Relaxed structures from a DFT study of one K atom on free-standing monolayer 1H-MoS2 with two neighbouring empty S columns

They can include metastable forms and reference structures, such as a clean host or a free molecule. Learned potentials proposed many of the starting structures, and made any amorphous part.

A slab (KMo27S50, net moment 1 μB), relaxed in r2SCAN+rVV10:
78
Lattice="14.2758 8.2421 0 -14.2758 8.2421 0 0 0 17" pbc="T T F"
S 12.078 6.992 6.039
S 2.168 1.262 6.076
S -2.331 3.999 6.096
S 0.743 3.983 6.099
S -5.542 4.115 6.091
S 3.929 4.072 6.102
S 7.138 4.126 6.101
S -0.797 6.841 6.097
S 2.362 6.834 6.097
S -10.436 6.898 6.085
S -7.169 6.88 6.094
S -3.957 6.852 6.096
S 5.549 6.863 6.101
S 8.774 6.892 6.099
S -8.782 9.617 6.102
S -5.554 9.626 6.102
S -2.361 9.646 6.098
S 0.786 9.631 6.094
S 3.946 9.631 6.095
S 7.164 9.619 6.094
S 10.439 9.617 6.085
S -3.923 12.409 6.098
S 5.533 12.375 6.089
S -0.735 12.49 6.078
S 2.305 12.467 6.087
Mo 0.619 2.14 7.636
Mo -2.209 2.156 7.633
Mo 3.876 2.237 7.65
Mo -7.147 5.04 7.641
Mo -3.947 4.997 7.642
Mo -0.792 4.974 7.643
Mo 2.349 4.979 7.647
Mo 8.749 5.059 7.647
Mo -12.094 7.7 7.615
Mo -8.782 7.794 7.644
Mo -5.558 7.781 7.647
Mo -2.372 7.787 7.646
Mo 0.785 7.776 7.646
Mo 3.949 7.782 7.647
Mo 7.161 7.787 7.646
Mo 10.405 7.813 7.641
Mo 13.524 7.853 7.602
Mo 5.552 10.539 7.642
Mo 8.773 10.531 7.642
Mo -3.95 10.563 7.647
Mo -0.77 10.589 7.643
Mo 2.349 10.572 7.641
Mo 3.922 13.313 7.632
Mo -2.309 13.368 7.636
Mo 0.776 13.512 7.612
Mo 5.532 5.019 7.65
Mo -7.162 10.532 7.651
S -2.331 3.994 9.181
S 0.74 3.975 9.184
S -5.543 4.115 9.192
S 3.926 4.072 9.196
S 7.141 4.128 9.197
S -3.957 6.848 9.193
S -0.797 6.838 9.193
S 2.361 6.835 9.196
S -10.454 6.894 9.178
S -7.171 6.876 9.194
S 5.549 6.867 9.194
S 8.78 6.896 9.192
S 12.111 7.008 9.215
S -12.124 9.476 9.203
S -8.782 9.612 9.195
S -5.551 9.625 9.195
S -2.359 9.647 9.194
S 0.788 9.632 9.193
S 3.946 9.636 9.191
S 7.164 9.624 9.192
S 10.444 9.618 9.192
S -3.914 12.415 9.188
S 5.527 12.379 9.186
S -0.721 12.512 9.185
S 2.298 12.481 9.171
K 0.939 15.013 10.961

A slab (KMo27S50, net moment 1 μB), relaxed in r2SCAN+rVV10:
78
Lattice="14.2758 8.2421 0 -14.2758 8.2421 0 0 0 17" pbc="T T F"
S 0.942 0.59 5.975
S 0.751 3.994 6.012
S 3.988 4.094 6.018
S -5.519 4.154 6.03
S -2.33 4.174 5.987
S 7.195 4.154 6.03
S 2.412 6.819 6.033
S -10.436 6.895 5.987
S -7.177 6.921 6.043
S -3.956 6.92 6.022
S -0.764 6.903 6.017
S 5.622 6.882 6.027
S 8.856 6.928 6.044
S -8.768 9.648 6.029
S 0.842 9.621 6.025
S 4.017 9.606 6.022
S 7.221 9.638 6.024
S -5.527 9.661 6.029
S -2.329 9.667 6.021
S 10.495 9.677 6.029
S -3.874 12.422 6.03
S 2.423 12.385 5.991
S 5.585 12.374 6.022
S -0.674 12.451 6.022
S -2.172 15.194 6.01
Mo 0.227 2.277 7.567
Mo 3.974 2.316 7.573
Mo -2.189 2.448 7.572
Mo 2.414 4.953 7.572
Mo 5.593 5.049 7.576
Mo -7.124 5.064 7.578
Mo -3.948 5.091 7.577
Mo -0.771 5.074 7.575
Mo -12.127 7.408 7.56
Mo -8.808 7.843 7.581
Mo -5.55 7.83 7.58
Mo -2.351 7.83 7.577
Mo 0.83 7.783 7.575
Mo 4.012 7.77 7.576
Mo 7.225 7.811 7.579
Mo 10.493 7.855 7.579
Mo 2.431 10.528 7.575
Mo 5.607 10.535 7.578
Mo -7.126 10.557 7.579
Mo -3.915 10.583 7.578
Mo -0.724 10.566 7.575
Mo 8.812 10.565 7.578
Mo -5.469 13.321 7.578
Mo 3.986 13.292 7.576
Mo -2.264 13.357 7.574
Mo 0.952 13.359 7.558
Mo -0.457 15.874 7.554
S 0.753 3.991 9.131
S 3.986 4.093 9.128
S -5.518 4.154 9.126
S 7.193 4.156 9.125
S 2.412 6.816 9.116
S -7.177 6.919 9.117
S -3.953 6.919 9.134
S -0.763 6.901 9.134
S 5.62 6.881 9.127
S 8.855 6.928 9.113
S 0.843 9.618 9.125
S 4.016 9.605 9.13
S 7.221 9.638 9.132
S -8.772 9.651 9.126
S -5.526 9.663 9.129
S -2.328 9.666 9.131
S 10.499 9.681 9.125
S -3.873 12.422 9.123
S 2.419 12.391 9.149
S 5.584 12.374 9.131
S -0.668 12.452 9.118
S -2.153 15.201 9.137
S 0.938 0.586 9.167
S -2.326 4.171 9.162
S -10.453 6.893 9.165
K 0.803 14.582 11.025

A slab (KMo27S50, net moment 1 μB), relaxed in r2SCAN+rVV10:
78
Lattice="14.2758 8.2421 0 -14.2758 8.2421 0 0 0 17" pbc="T T F"
S 0.821 0.542 6.02
S -2.318 4.181 6.032
S 4.006 4.182 5.996
S 7.208 4.161 6.048
S -8.708 9.623 6.003
S -5.507 9.642 6.049
S -0.682 12.4 6.039
S -2.147 15.166 6.035
S 0.773 3.973 6.078
S -5.521 4.151 6.072
S 2.416 6.838 6.074
S -10.482 6.927 6.057
S -7.181 6.906 6.082
S -3.95 6.904 6.061
S -0.753 6.885 6.064
S 5.634 6.917 6.055
S 8.866 6.929 6.071
S -2.324 9.636 6.057
S 0.849 9.611 6.067
S 4.016 9.625 6.063
S 7.222 9.656 6.064
S 10.51 9.673 6.072
S -3.867 12.4 6.056
S 2.389 12.399 6.057
S 5.552 12.395 6.078
Mo 4.095 2.405 7.547
Mo 0.195 2.245 7.619
Mo -2.187 2.464 7.62
Mo 2.433 4.976 7.61
Mo -7.131 5.06 7.621
Mo -3.949 5.085 7.622
Mo -0.759 5.065 7.63
Mo 5.608 5.077 7.59
Mo -12.181 7.467 7.631
Mo -8.817 7.847 7.608
Mo -5.545 7.822 7.611
Mo -2.347 7.809 7.619
Mo 0.833 7.783 7.62
Mo 4.02 7.79 7.614
Mo 7.237 7.825 7.61
Mo 10.508 7.835 7.609
Mo -7.106 10.548 7.585
Mo -0.73 10.541 7.617
Mo 2.426 10.533 7.622
Mo 5.6 10.548 7.622
Mo -3.909 10.56 7.607
Mo 8.818 10.564 7.619
Mo -5.457 13.317 7.6
Mo -2.245 13.312 7.608
Mo 0.841 13.31 7.619
Mo 3.94 13.318 7.632
Mo -0.425 15.703 7.612
S -7.181 6.917 9.144
S 8.865 6.92 9.14
S -7.073 12.398 9.137
S 0.758 0.517 9.246
S 0.785 3.972 9.176
S -5.522 4.149 9.17
S 4.005 4.145 9.17
S -2.323 4.176 9.216
S 2.421 6.833 9.155
S -10.467 6.94 9.203
S -3.957 6.911 9.175
S -0.755 6.894 9.182
S 5.635 6.896 9.157
S -2.333 9.643 9.171
S 0.845 9.611 9.173
S 4.017 9.616 9.177
S 7.224 9.646 9.17
S -8.742 9.656 9.155
S -5.524 9.654 9.155
S 10.508 9.662 9.16
S -3.874 12.402 9.152
S -0.692 12.403 9.188
S 2.38 12.397 9.191
S 5.56 12.39 9.172
S -2.157 15.159 9.178
K 2.92 1.814 11.004

A slab (KMo27S50, net moment 1 μB), relaxed in r2SCAN+rVV10:
78
Lattice="14.2758 8.2421 0 -14.2758 8.2421 0 0 0 17" pbc="T T F"
S -2.176 15.207 6.036
S 2.173 1.253 6.075
S -2.326 4.012 6.084
S 0.755 4.005 6.083
S -5.542 4.112 6.091
S 3.938 4.075 6.1
S 7.143 4.124 6.099
S -3.963 6.849 6.092
S 2.375 6.84 6.093
S -10.458 6.9 6.098
S -7.177 6.875 6.094
S -0.792 6.852 6.087
S 5.561 6.866 6.1
S 8.788 6.887 6.096
S -8.787 9.614 6.1
S -5.558 9.621 6.099
S -2.364 9.64 6.091
S 0.794 9.63 6.088
S 3.956 9.635 6.094
S 7.174 9.621 6.095
S 10.453 9.609 6.076
S -3.92 12.399 6.096
S 5.526 12.378 6.095
S -0.73 12.475 6.081
S 2.298 12.469 6.094
Mo -2.181 2.17 7.61
Mo 0.615 2.173 7.616
Mo 3.874 2.243 7.648
Mo -7.149 5.038 7.643
Mo -3.946 4.996 7.638
Mo -0.785 4.99 7.63
Mo 2.359 4.987 7.643
Mo 5.54 5.021 7.648
Mo -12.117 7.717 7.635
Mo -8.791 7.791 7.644
Mo -5.563 7.776 7.644
Mo -2.373 7.785 7.64
Mo 0.792 7.779 7.639
Mo 3.96 7.785 7.645
Mo 7.175 7.787 7.644
Mo 10.427 7.806 7.633
Mo -7.164 10.528 7.648
Mo 5.558 10.54 7.643
Mo 8.786 10.527 7.64
Mo -3.951 10.554 7.644
Mo -0.77 10.577 7.64
Mo 2.355 10.571 7.64
Mo -5.519 13.295 7.645
Mo -2.307 13.349 7.638
Mo 3.91 13.315 7.64
Mo 0.759 13.491 7.63
Mo -0.696 16.012 7.598
S 2.142 1.254 9.202
S -2.317 3.998 9.169
S 0.742 3.992 9.179
S -5.54 4.112 9.189
S 3.934 4.078 9.193
S 7.146 4.125 9.195
S -3.958 6.846 9.188
S -0.792 6.846 9.185
S 2.37 6.841 9.192
S -10.464 6.9 9.18
S -7.177 6.874 9.193
S 5.562 6.869 9.192
S 8.798 6.892 9.185
S -8.787 9.611 9.193
S -5.555 9.619 9.192
S -2.36 9.638 9.191
S 0.793 9.63 9.19
S 3.953 9.638 9.191
S 7.177 9.623 9.191
S 10.477 9.61 9.181
S -3.914 12.402 9.189
S 5.523 12.38 9.189
S -0.725 12.479 9.191
S 2.293 12.471 9.178
S -2.145 15.229 9.211
K -0.806 1.543 10.964
